Relaxed structures: F-43m BP(110) on Pnma Ca3AsN(100)

4 cells of BP(110) on 1 of Ca3AsN(100), with [1-10] along [001]; the film is strained by +4.9% and +4.6% in the plane and −1.2% along its normal. The learned potential PET-MAD placed the film on the substrate, for up to three pairs of terminations. DFT then relaxed up to 6 Å on each side of the interface, with the rest of the substrate held and the rest of the film rigid, and the same atoms of each slab alone.

The interface (14 As, 56 B, 42 Ca, 14 N and 56 P atoms), relaxed in r2SCAN+rVV10:
182
Lattice="6.6993 0 0 0 9.4959 0 0 0 60.48" pbc="T T F"
Ca 1.332 4.791 7.71
Ca 1.332 9.459 7.709
Ca 3.675 7.122 8.822
Ca 3.407 2.374 8.903
N 3.221 4.778 8.866
N 3.221 9.465 8.865
As 0.198 2.375 9.006
As 0.127 7.126 9.08
Ca 5.29 0.105 10.216
Ca 5.29 4.642 10.216
Ca 1.936 4.881 10.826
Ca 1.935 9.361 10.825
As 3.398 2.375 12.123
Ca 0.187 2.374 12.192
N 6.686 4.754 12.202
Ca 6.471 7.122 12.193
N 6.686 9.49 12.202
As 3.365 7.123 12.317
Ca 4.825 0.17 13.651
Ca 4.825 4.578 13.651
Ca 1.475 4.918 14.05
Ca 1.475 9.326 14.05
As 6.693 2.374 15.437
N 3.35 0 15.523
N 3.35 4.748 15.523
Ca 3.583 7.122 15.494
Ca 3.116 2.374 15.552
As 0.006 7.122 15.609
Ca 5.224 0.17 16.996
Ca 5.224 4.578 16.996
Ca 1.874 4.918 17.395
Ca 1.874 9.326 17.395
As 3.356 2.374 18.782
Ca 6.466 7.122 18.839
N 0 0 18.868
Ca 0.234 2.374 18.897
N 0 4.748 18.868
As 3.343 7.122 18.954
Ca 4.825 0.17 20.341
Ca 4.825 4.578 20.341
Ca 1.475 4.918 20.74
Ca 1.475 9.326 20.74
As 6.693 2.374 22.127
N 3.35 0 22.213
Ca 3.116 2.374 22.242
N 3.35 4.748 22.213
Ca 3.583 7.122 22.184
As 0.006 7.122 22.299
Ca 5.224 0.17 23.686
Ca 5.224 4.578 23.686
Ca 1.874 4.918 24.085
Ca 1.874 9.326 24.085
As 3.375 2.382 25.371
N 0.015 0.004 25.526
N 0.016 4.741 25.524
Ca 0.197 2.374 25.555
As 3.348 7.127 25.55
Ca 6.523 7.123 25.562
Ca 4.792 0.132 27.031
Ca 4.796 4.655 27.032
Ca 1.475 4.821 27.513
Ca 1.47 9.435 27.519
As 6.594 2.36 28.549
As 6.538 7.099 28.602
N 3.461 0.038 28.974
N 3.462 4.742 28.974
Ca 3.117 7.139 29.317
Ca 2.953 2.396 29.378
Ca 5.432 4.675 30.157
Ca 5.432 9.485 30.157
P 1.599 2.385 32.133
P 4.933 2.391 32.141
P 1.608 7.141 32.114
P 4.939 7.148 32.131
B 3.259 1.436 32.482
B 6.627 1.457 32.503
B 3.264 6.191 32.475
B 6.635 6.213 32.49
B 1.61 3.622 33.731
P 3.275 4.751 33.725
P 6.632 4.754 33.727
B 1.611 8.364 33.729
P 3.276 9.493 33.729
P 6.632 9.495 33.733
B 4.95 3.624 33.757
B 4.951 8.368 33.758
B 3.276 1.246 35.326
B 6.629 1.25 35.328
P 1.604 2.418 35.316
P 4.952 2.411 35.324
B 3.276 5.993 35.326
B 6.627 5.999 35.328
P 1.603 7.162 35.313
P 4.95 7.158 35.323
P 3.276 0.036 36.911
P 6.627 0.035 36.912
B 1.602 3.609 36.913
B 4.952 3.61 36.913
P 3.276 4.784 36.911
P 6.628 4.783 36.911
B 1.601 8.355 36.911
B 4.951 8.356 36.913
B 3.277 1.241 38.502
B 6.627 1.241 38.502
P 1.603 2.412 38.502
P 4.952 2.412 38.502
B 3.277 5.989 38.502
B 6.627 5.989 38.502
P 1.603 7.16 38.502
P 4.952 7.16 38.502
P 3.277 0.038 40.083
P 6.627 0.038 40.083
B 1.602 3.615 40.083
B 4.952 3.615 40.083
P 3.277 4.786 40.083
P 6.627 4.786 40.083
B 1.602 8.363 40.083
B 4.952 8.363 40.083
B 3.277 1.241 41.664
B 6.627 1.241 41.664
P 1.603 2.412 41.664
P 4.952 2.412 41.664
B 3.277 5.989 41.664
B 6.627 5.989 41.664
P 1.603 7.16 41.664
P 4.952 7.16 41.664
P 3.277 0.038 43.245
P 6.627 0.038 43.245
B 1.602 3.615 43.245
B 4.952 3.615 43.245
P 3.277 4.786 43.245
P 6.627 4.786 43.245
B 1.602 8.363 43.245
B 4.952 8.363 43.245
B 3.277 1.241 44.827
B 6.627 1.241 44.827
P 1.603 2.412 44.827
P 4.952 2.412 44.827
B 3.277 5.989 44.827
B 6.627 5.989 44.827
P 1.603 7.16 44.827
P 4.952 7.16 44.827
P 3.277 0.038 46.408
P 6.627 0.038 46.408
B 1.602 3.615 46.408
B 4.952 3.615 46.408
P 3.277 4.786 46.408
P 6.627 4.786 46.408
B 1.602 8.363 46.408
B 4.952 8.363 46.408
B 3.277 1.241 47.989
B 6.627 1.241 47.989
P 1.603 2.412 47.989
P 4.952 2.412 47.989
B 3.277 5.989 47.989
B 6.627 5.989 47.989
P 1.603 7.16 47.989
P 4.952 7.16 47.989
P 3.28 0.041 49.57
P 6.629 0.041 49.57
B 1.605 3.622 49.573
B 4.954 3.622 49.573
P 3.28 4.789 49.57
P 6.629 4.789 49.57
B 1.605 8.37 49.573
B 4.954 8.37 49.573
B 3.281 1.232 51.163
B 6.631 1.232 51.163
P 1.606 2.347 51.165
P 4.955 2.347 51.165
B 3.281 5.98 51.163
B 6.631 5.98 51.163
P 1.606 7.095 51.165
P 4.955 7.095 51.165
B 1.605 3.823 52.351
B 4.955 3.823 52.351
B 1.605 8.571 52.351
B 4.955 8.571 52.351
P 3.281 0.007 52.777
P 6.63 0.007 52.777
P 3.281 4.755 52.777
P 6.63 4.755 52.777

The strained slab of F-43m BP(110) alone (56 B and 56 P atoms), relaxed in r2SCAN+rVV10:
112
Lattice="6.6993 0 0 0 9.4959 0 0 0 34.56" pbc="T T F"
P 1.604 2.398 6.963
P 4.954 2.397 6.964
P 1.603 7.146 6.963
P 4.953 7.146 6.964
B 3.278 1.473 7.389
B 6.629 1.474 7.389
B 3.278 6.222 7.389
B 6.628 6.223 7.39
B 1.603 3.622 8.567
B 4.952 3.622 8.567
P 3.277 4.735 8.559
P 6.627 4.734 8.557
B 1.603 8.37 8.567
B 4.953 8.37 8.567
P 3.278 9.481 8.558
P 6.627 9.482 8.558
P 4.952 7.174 10.149
B 3.278 1.264 10.151
B 6.626 1.262 10.152
P 1.602 2.427 10.151
P 4.952 2.428 10.151
B 3.277 6.01 10.154
B 6.627 6.01 10.151
P 1.603 7.175 10.152
P 3.277 0.053 11.735
P 6.626 0.051 11.737
B 1.601 3.624 11.741
B 4.951 3.625 11.741
P 3.276 4.798 11.737
P 6.626 4.8 11.736
B 1.603 8.373 11.741
B 4.95 8.371 11.739
B 3.276 1.256 13.328
B 6.625 1.256 13.328
P 1.601 2.427 13.328
P 4.95 2.427 13.328
B 3.276 6.003 13.328
B 6.625 6.003 13.328
P 1.601 7.175 13.328
P 4.95 7.175 13.328
P 3.276 0.053 14.909
P 6.625 0.053 14.909
B 1.601 3.63 14.909
B 4.95 3.63 14.909
P 3.276 4.801 14.909
P 6.625 4.801 14.909
B 1.601 8.377 14.909
B 4.95 8.377 14.909
B 3.276 1.256 16.49
B 6.625 1.256 16.49
P 1.601 2.427 16.49
P 4.95 2.427 16.49
B 3.276 6.003 16.49
B 6.625 6.003 16.49
P 1.601 7.175 16.49
P 4.95 7.175 16.49
P 3.276 0.053 18.071
P 6.625 0.053 18.071
B 1.601 3.63 18.071
B 4.95 3.63 18.071
P 3.276 4.801 18.071
P 6.625 4.801 18.071
B 1.601 8.377 18.071
B 4.95 8.377 18.071
B 3.276 1.256 19.653
B 6.625 1.256 19.653
P 1.601 2.427 19.653
P 4.95 2.427 19.653
B 3.276 6.003 19.653
B 6.625 6.003 19.653
P 1.601 7.175 19.653
P 4.95 7.175 19.653
P 3.276 0.053 21.234
P 6.625 0.053 21.234
B 1.601 3.63 21.234
B 4.95 3.63 21.234
P 3.276 4.801 21.234
P 6.625 4.801 21.234
B 1.601 8.377 21.234
B 4.95 8.377 21.234
B 3.276 1.256 22.815
B 6.625 1.256 22.815
P 1.601 2.427 22.815
P 4.95 2.427 22.815
B 3.276 6.003 22.815
B 6.625 6.003 22.815
P 1.601 7.175 22.815
P 4.95 7.175 22.815
P 3.278 0.056 24.396
P 6.627 0.056 24.396
B 1.603 3.637 24.399
B 4.953 3.637 24.399
P 3.278 4.804 24.396
P 6.627 4.804 24.396
B 1.603 8.385 24.399
B 4.953 8.385 24.399
B 3.279 1.247 25.989
B 6.629 1.247 25.989
P 1.604 2.362 25.991
P 4.954 2.362 25.991
B 3.279 5.995 25.989
B 6.629 5.995 25.989
P 1.604 7.11 25.991
P 4.954 7.11 25.991
B 1.603 3.838 27.177
B 4.953 3.838 27.177
B 1.603 8.586 27.177
B 4.953 8.586 27.177
P 3.279 0.022 27.603
P 6.629 0.022 27.603
P 3.279 4.77 27.603
P 6.629 4.77 27.603

The interface (14 As, 56 B, 42 Ca, 14 N and 56 P atoms), relaxed in r2SCAN+rVV10:
182
Lattice="6.6993 0 0 0 9.4959 0 0 0 60.48" pbc="T T F"
Ca 5.583 0.003 7.666
Ca 1.184 4.774 7.752
Ca 3.209 2.331 8.845
N 3.674 9.48 8.809
N 3.094 4.74 8.879
Ca 3.469 7.116 8.878
As 0.074 2.322 9.072
As 0.004 7.115 9.098
Ca 5.177 4.609 10.266
Ca 1.653 9.379 10.472
Ca 4.991 0.146 10.675
Ca 1.873 4.861 10.857
As 3.349 2.382 12.167
Ca 6.502 7.112 12.212
Ca 0.226 2.372 12.252
N 6.664 4.745 12.256
As 3.325 7.176 12.287
N 0.008 9.489 12.27
Ca 4.825 0.17 13.7
Ca 4.825 4.578 13.7
Ca 1.475 4.918 14.099
Ca 1.475 9.326 14.099
As 6.693 2.374 15.486
Ca 3.583 7.122 15.543
N 3.35 0 15.572
Ca 3.116 2.374 15.601
N 3.35 4.748 15.572
As 0.006 7.122 15.658
Ca 5.224 0.17 17.045
Ca 5.224 4.578 17.045
Ca 1.874 4.918 17.444
Ca 1.874 9.326 17.444
As 3.356 2.374 18.831
N 0 0 18.917
Ca 0.234 2.374 18.946
N 0 4.748 18.917
Ca 6.466 7.122 18.888
As 3.343 7.122 19.003
Ca 4.825 0.17 20.39
Ca 4.825 4.578 20.39
Ca 1.475 4.918 20.789
Ca 1.475 9.326 20.789
As 6.693 2.374 22.176
Ca 3.583 7.122 22.233
N 3.35 0 22.262
Ca 3.116 2.374 22.291
N 3.35 4.748 22.262
As 0.006 7.122 22.348
Ca 5.224 0.17 23.735
Ca 5.224 4.578 23.735
Ca 1.874 4.918 24.134
Ca 1.874 9.326 24.134
As 3.388 2.345 25.476
N 0.008 0.005 25.553
Ca 0.162 2.378 25.616
N 0.035 4.745 25.563
As 3.36 7.125 25.613
Ca 6.511 7.12 25.599
Ca 4.881 4.649 27.095
Ca 1.668 9.402 27.256
Ca 4.986 0.053 27.382
Ca 1.588 4.802 27.579
As 6.671 2.387 28.604
As 6.625 7.17 28.615
N 3.61 4.734 29.042
N 3.022 9.493 29.091
Ca 3.366 2.346 29.419
Ca 3.378 7.133 29.389
Ca 5.596 4.8 30.227
Ca 1.022 0.064 30.285
P 1.66 2.383 32.184
P 4.996 2.376 32.181
P 1.652 7.118 32.175
P 4.987 7.123 32.183
B 3.335 3.328 32.529
B 3.312 8.075 32.524
B 6.678 3.304 32.563
B 6.668 8.044 32.566
P 3.329 0.014 33.779
P 6.675 0.016 33.788
B 1.662 1.149 33.797
B 5 1.142 33.794
P 3.319 4.764 33.781
P 6.672 4.765 33.79
B 1.648 5.891 33.793
B 4.987 5.896 33.798
P 1.652 2.35 35.375
P 4.996 2.352 35.37
B 3.323 3.52 35.379
B 6.673 3.514 35.385
P 1.65 7.1 35.37
P 4.995 7.098 35.376
B 3.324 8.268 35.38
B 6.673 8.262 35.385
B 1.649 1.155 36.967
B 4.997 1.156 36.965
P 3.323 4.728 36.966
P 6.674 4.731 36.967
B 1.65 5.904 36.965
B 4.998 5.904 36.968
P 3.323 9.476 36.965
P 6.672 9.478 36.968
P 1.65 2.352 38.556
P 4.999 2.352 38.556
B 3.324 3.524 38.556
B 6.674 3.524 38.556
P 1.65 7.1 38.556
P 4.999 7.1 38.556
B 3.324 8.271 38.556
B 6.674 8.271 38.556
B 1.649 1.15 40.137
B 4.999 1.15 40.137
P 3.324 4.726 40.137
P 6.674 4.726 40.137
B 1.649 5.898 40.137
B 4.999 5.898 40.137
P 3.324 9.474 40.137
P 6.674 9.474 40.137
P 1.65 2.352 41.718
P 4.999 2.352 41.718
B 3.324 3.524 41.718
B 6.674 3.524 41.718
P 1.65 7.1 41.718
P 4.999 7.1 41.718
B 3.324 8.271 41.718
B 6.674 8.271 41.718
B 1.649 1.15 43.3
B 4.999 1.15 43.3
P 3.324 4.726 43.3
P 6.674 4.726 43.3
B 1.649 5.898 43.3
B 4.999 5.898 43.3
P 3.324 9.474 43.3
P 6.674 9.474 43.3
P 1.65 2.352 44.881
P 4.999 2.352 44.881
B 3.324 3.524 44.881
B 6.674 3.524 44.881
P 1.65 7.1 44.881
P 4.999 7.1 44.881
B 3.324 8.271 44.881
B 6.674 8.271 44.881
B 1.649 1.15 46.462
B 4.999 1.15 46.462
P 3.324 4.726 46.462
P 6.674 4.726 46.462
B 1.649 5.898 46.462
B 4.999 5.898 46.462
P 3.324 9.474 46.462
P 6.674 9.474 46.462
P 1.65 2.352 48.043
P 4.999 2.352 48.043
B 3.324 3.524 48.043
B 6.674 3.524 48.043
P 1.65 7.1 48.043
P 4.999 7.1 48.043
B 3.324 8.271 48.043
B 6.674 8.271 48.043
B 1.652 1.142 49.627
B 5.002 1.142 49.627
P 3.327 4.723 49.624
P 6.676 4.723 49.624
B 1.652 5.89 49.627
B 5.002 5.89 49.627
P 3.327 9.471 49.624
P 6.676 9.471 49.624
P 1.653 2.417 51.219
P 5.003 2.417 51.219
B 3.328 3.532 51.217
B 6.678 3.532 51.217
P 1.653 7.165 51.219
P 5.003 7.165 51.219
B 3.328 8.28 51.217
B 6.678 8.28 51.217
B 1.652 0.941 52.405
B 5.002 0.941 52.405
B 1.652 5.689 52.405
B 5.002 5.689 52.405
P 3.328 0.01 52.831
P 6.677 0.01 52.831
P 3.328 4.758 52.831
P 6.677 4.758 52.831
